Relaxed structures: F-43m ZnSe(110) on I-42d CdSnP2(110)

2 cells of ZnSe(110) on 1 of CdSnP2(110), with [1-1-2] along [1-11]; the film is strained by +4.7% and +2.4% in the plane and −1.9% along its normal. The learned potential PET-MAD placed the film on the substrate, for up to three pairs of terminations. DFT then relaxed up to 6 Å on each side of the interface, with the rest of the substrate held and the rest of the film rigid, and the same atoms of each slab alone.

The interface (11 Cd, 22 P, 20 Se, 11 Sn and 20 Zn atoms), relaxed in r2SCAN+rVV10:
84
Lattice="7.1345 0 0 -2.2365 6.7749 0 0 0 56" pbc="T T F"
P 2.388 6.079 7.52
P -0.136 2.598 7.793
Sn 6.722 0.167 8.317
Cd 2.161 3.69 8.294
Cd 1.385 6.757 9.831
Sn 5.981 3.425 9.947
P -1.054 5.945 9.942
P 3.621 2.551 10.029
P 0.04 2.584 12.024
Cd 7.121 0.014 12.09
Sn 2.427 3.386 12.078
P 2.462 5.911 12.056
Sn 3.567 0 14.148
P 3.601 2.514 14.115
Cd -1.118 3.388 14.148
P -1.046 5.955 14.181
Sn 0 0 16.238
Cd 2.449 3.388 16.238
P 2.521 5.955 16.205
P 0.034 2.514 16.271
Cd 3.567 0 18.328
Sn -1.118 3.388 18.328
P -1.084 5.902 18.295
P 3.64 2.567 18.361
Cd 0 0 20.418
P 0.072 2.567 20.385
Sn 2.449 3.388 20.418
P 2.483 5.902 20.451
Sn 3.567 0 22.508
P 3.601 2.514 22.475
Cd -1.118 3.388 22.508
P -1.046 5.955 22.541
Sn 7.131 -0.001 24.594
P 0.032 2.519 24.64
Cd 2.447 3.388 24.591
P 2.518 5.951 24.562
P -1.061 5.908 26.635
P 3.626 2.548 26.717
Sn 5.999 3.394 26.693
Cd 1.355 6.749 26.697
Sn 2.415 3.511 28.693
Cd 4.828 6.772 28.683
P 0.044 2.579 28.79
P 2.445 5.97 28.836
Zn -1.039 3.417 30.713
Zn 1.341 6.659 30.743
Se 3.694 2.475 30.79
Se -1.001 5.882 30.85
Se 0.104 2.494 32.712
Zn 2.446 3.395 32.751
Se 2.559 5.891 32.753
Zn -2.23 6.76 32.761
Se 3.679 2.497 34.678
Zn -1.099 3.378 34.684
Se -1.007 5.882 34.702
Zn 1.336 6.762 34.699
Se 0.108 2.499 36.641
Zn 2.463 3.376 36.642
Se 2.557 5.887 36.641
Zn -2.223 6.764 36.642
Se 3.675 2.499 38.599
Zn -1.105 3.376 38.599
Se -1.011 5.887 38.599
Zn 1.344 6.764 38.599
Se 0.108 2.499 40.556
Zn 2.463 3.376 40.557
Se 2.557 5.887 40.556
Zn -2.223 6.764 40.557
Se 3.675 2.499 42.513
Zn -1.105 3.376 42.514
Se -1.011 5.887 42.513
Zn 1.344 6.764 42.514
Se 0.096 2.509 44.48
Zn 2.457 3.384 44.45
Se 2.545 5.896 44.48
Zn -2.229 6.771 44.45
Se 3.673 2.5 46.428
Se -1.013 5.888 46.428
Zn -1.109 3.381 46.483
Zn 1.34 6.769 46.483
Zn 6.799 0.237 47.892
Zn 2.114 3.624 47.892
Se 0.021 2.559 48.48
Se 2.471 5.947 48.48

The strained slab of F-43m ZnSe(110) alone (20 Se and 20 Zn atoms), relaxed in r2SCAN+rVV10:
40
Lattice="7.1345 0 0 -2.2365 6.7749 0 0 0 32" pbc="T T F"
Se 3.591 2.563 7.098
Se -1.094 5.95 7.098
Zn 3.231 0.243 7.688
Zn 5.681 3.629 7.688
Zn 2.458 3.383 9.095
Zn -2.228 6.769 9.094
Se 0.107 2.501 9.152
Se 2.554 5.89 9.152
Se 3.66 2.51 11.099
Zn -1.113 3.383 11.127
Se -1.025 5.898 11.098
Zn 1.336 6.771 11.127
Se 0.108 2.499 13.064
Zn 2.463 3.376 13.064
Se 2.557 5.887 13.064
Zn -2.223 6.764 13.064
Se 3.675 2.499 15.021
Zn -1.105 3.376 15.022
Se -1.011 5.887 15.021
Zn 1.344 6.764 15.022
Se 0.108 2.499 16.978
Zn 2.463 3.376 16.979
Se 2.557 5.887 16.978
Zn -2.223 6.764 16.979
Se 3.675 2.499 18.936
Zn -1.105 3.376 18.937
Se -1.011 5.887 18.936
Zn 1.344 6.764 18.937
Se 0.096 2.509 20.902
Zn 2.457 3.384 20.873
Se 2.545 5.896 20.902
Zn -2.229 6.771 20.873
Se 3.673 2.5 22.851
Zn -1.109 3.381 22.905
Se -1.013 5.888 22.851
Zn 1.34 6.769 22.905
Zn 6.799 0.237 24.315
Zn 2.114 3.624 24.315
Se 0.021 2.559 24.902
Se 2.471 5.947 24.902
